Relaxed structures: RuAl(110) on HfO2(101) (tetragonal zirconia structure)

The metal film is strained to fit the substrate, and the learned potential PET-MAD placed it. DFT then relaxed the substrate's upper half and the film's two nearest planes, with the rest of the film rigid.

The substrate's slab alone (24 Hf and 48 O atoms), relaxed in r2SCAN+rVV10:
72
Lattice="-6.2853 7.1372 0 -6.2853 -7.1372 0 0 0 26.8076" pbc="T T F"
O -7.322 -5.54 5.5
O -7.322 -1.971 5.5
O -7.322 1.598 5.5
O -7.322 5.166 5.5
O -4.501 -3.613 5.749
O -10.786 -0.045 5.749
O -4.501 -0.045 5.749
O -4.501 3.524 5.749
Hf -5.469 -5.418 6.359
Hf -8.534 -3.506 6.448
Hf -5.469 -1.849 6.359
Hf -8.534 0.063 6.448
Hf -2.248 0.063 6.448
Hf -5.469 1.719 6.359
Hf -8.534 3.631 6.448
Hf -5.469 5.288 6.359
O -9.366 -1.778 7.045
O -3.081 -1.778 7.045
O -9.366 1.79 7.045
O -3.081 1.79 7.045
O -6.664 -3.693 7.266
O -6.664 -0.125 7.266
O -0.379 -0.125 7.266
O -6.664 3.444 7.266
O -5.237 -5.47 8.417
O -5.237 -1.901 8.417
O -5.237 1.667 8.417
O -5.237 5.236 8.417
O -8.788 -3.569 8.719
O -8.788 0 8.719
O -2.503 0 8.719
O -8.788 3.569 8.719
Hf -6.492 -3.569 9.303
Hf -9.635 -1.784 9.303
Hf -3.349 -1.784 9.303
Hf -6.492 0 9.303
Hf -0.207 0 9.303
Hf -9.635 1.784 9.303
Hf -3.349 1.784 9.303
Hf -6.492 3.569 9.303
O -7.376 -5.362 9.907
O -7.378 -1.795 9.908
O -7.379 1.774 9.908
O -7.378 5.341 9.909
O -4.607 -3.667 10.181
O -10.894 -0.098 10.181
O -4.61 -0.1 10.179
O -4.607 3.471 10.18
O -9.49 -1.87 11.345
O -3.203 -1.874 11.342
O -9.491 1.692 11.346
O -3.205 1.686 11.337
O -6.751 -3.581 11.56
O -6.751 -0.013 11.559
O -0.471 -0.019 11.563
O -6.74 3.551 11.562
Hf -7.614 -5.338 12.148
Hf -7.607 -1.769 12.149
Hf -4.388 -3.622 12.244
Hf -10.674 -0.055 12.244
Hf -4.387 -0.052 12.245
Hf -7.615 1.797 12.151
Hf -4.395 3.514 12.243
Hf -7.615 5.361 12.152
O -5.35 -5.396 12.859
O -5.347 -1.828 12.862
O -5.343 1.74 12.869
O -5.35 5.309 12.864
O -8.801 -3.691 13.078
O -8.795 -0.105 13.085
O -2.516 -0.12 13.084
O -8.792 3.463 13.072

The substrate's slab alone (24 Hf and 48 O atoms), relaxed in r2SCAN+rVV10:
72
Lattice="-6.2853 7.1372 0 -6.2853 -7.1372 0 0 0 26.8076" pbc="T T F"
O -7.322 -5.54 5.5
O -7.322 -1.971 5.5
O -7.322 1.598 5.5
O -7.322 5.166 5.5
O -4.501 -3.613 5.749
O -10.786 -0.045 5.749
O -4.501 -0.045 5.749
O -4.501 3.524 5.749
Hf -5.469 -5.418 6.359
Hf -8.534 -3.506 6.448
Hf -5.469 -1.849 6.359
Hf -8.534 0.063 6.448
Hf -2.248 0.063 6.448
Hf -5.469 1.719 6.359
Hf -8.534 3.631 6.448
Hf -5.469 5.288 6.359
O -9.366 -1.778 7.045
O -3.081 -1.778 7.045
O -9.366 1.79 7.045
O -3.081 1.79 7.045
O -6.664 -3.693 7.266
O -6.664 -0.125 7.266
O -0.379 -0.125 7.266
O -6.664 3.444 7.266
O -5.237 -5.47 8.417
O -5.237 -1.901 8.417
O -5.237 1.667 8.417
O -5.237 5.236 8.417
O -8.788 -3.569 8.719
O -8.788 0 8.719
O -2.503 0 8.719
O -8.788 3.569 8.719
Hf -6.492 -3.569 9.303
Hf -9.635 -1.784 9.303
Hf -3.349 -1.784 9.303
Hf -6.492 0 9.303
Hf -0.207 0 9.303
Hf -9.635 1.784 9.303
Hf -3.349 1.784 9.303
Hf -6.492 3.569 9.303
O -7.376 -5.357 9.901
O -7.376 -1.789 9.901
O -7.376 1.78 9.901
O -7.376 5.349 9.901
O -4.611 -3.685 10.186
O -10.897 -0.117 10.186
O -4.611 -0.117 10.186
O -4.611 3.452 10.186
O -9.482 -1.906 11.343
O -3.196 -1.906 11.343
O -9.482 1.662 11.343
O -3.196 1.662 11.343
O -6.76 -3.57 11.559
O -6.76 -0.001 11.559
O -0.474 -0.001 11.559
O -6.76 3.568 11.559
Hf -7.607 -5.303 12.152
Hf -4.387 -3.631 12.246
Hf -7.607 -1.734 12.152
Hf -10.673 -0.062 12.246
Hf -4.387 -0.062 12.246
Hf -7.607 1.835 12.152
Hf -4.387 3.506 12.246
Hf -7.607 5.403 12.152
O -5.352 -5.398 12.861
O -5.352 -1.83 12.861
O -5.352 1.739 12.861
O -5.352 5.308 12.861
O -8.81 -3.742 13.096
O -8.81 -0.173 13.096
O -2.524 -0.173 13.096
O -8.81 3.396 13.096

The strained film alone (28 Al and 28 Ru atoms), relaxed in r2SCAN+rVV10:
56
Lattice="-6.2853 7.1372 0 -6.2853 -7.1372 0 0 0 26.8076" pbc="T T F"
Ru -7.499 -4.846 15.381
Al -5.254 -3.317 15.352
Al -7.948 -2.297 15.352
Ru -3.009 -1.787 15.381
Al -10.642 -1.278 15.352
Ru -5.703 -0.768 15.381
Al -0.765 -0.258 15.352
Ru -8.397 0.252 15.381
Al -3.458 0.762 15.352
Ru -11.091 1.271 15.381
Al -6.152 1.781 15.352
Al -8.846 2.801 15.352
Ru -3.907 3.311 15.381
Ru -6.601 4.33 15.381
Al -6.153 -5.358 17.464
Ru -3.908 -3.828 17.454
Ru -6.601 -2.808 17.454
Ru -9.295 -1.789 17.454
Al -4.357 -1.279 17.464
Al -7.051 -0.26 17.464
Ru -2.112 0.25 17.454
Al -9.744 0.76 17.464
Ru -4.806 1.27 17.454
Ru -7.499 2.289 17.454
Al -2.561 2.799 17.464
Al -5.255 3.819 17.464
Al -7.949 4.838 17.464
Ru -5.704 6.368 17.454
Ru -7.499 -4.848 19.541
Al -5.255 -3.318 19.541
Al -7.948 -2.299 19.541
Ru -3.01 -1.789 19.541
Al -10.642 -1.279 19.541
Ru -5.704 -0.769 19.541
Al -0.765 -0.259 19.541
Ru -8.397 0.25 19.541
Al -3.459 0.76 19.541
Ru -11.091 1.27 19.541
Al -6.152 1.78 19.541
Al -8.846 2.799 19.541
Ru -3.908 3.309 19.541
Ru -6.601 4.329 19.541
Al -6.152 -5.357 21.646
Ru -3.908 -3.828 21.646
Ru -6.601 -2.808 21.646
Ru -9.295 -1.789 21.646
Al -4.357 -1.279 21.646
Al -7.05 -0.259 21.646
Ru -2.112 0.25 21.646
Al -9.744 0.76 21.646
Ru -4.806 1.27 21.646
Ru -7.499 2.29 21.646
Al -2.561 2.799 21.646
Al -5.255 3.819 21.646
Al -7.948 4.839 21.646
Ru -5.703 6.368 21.646
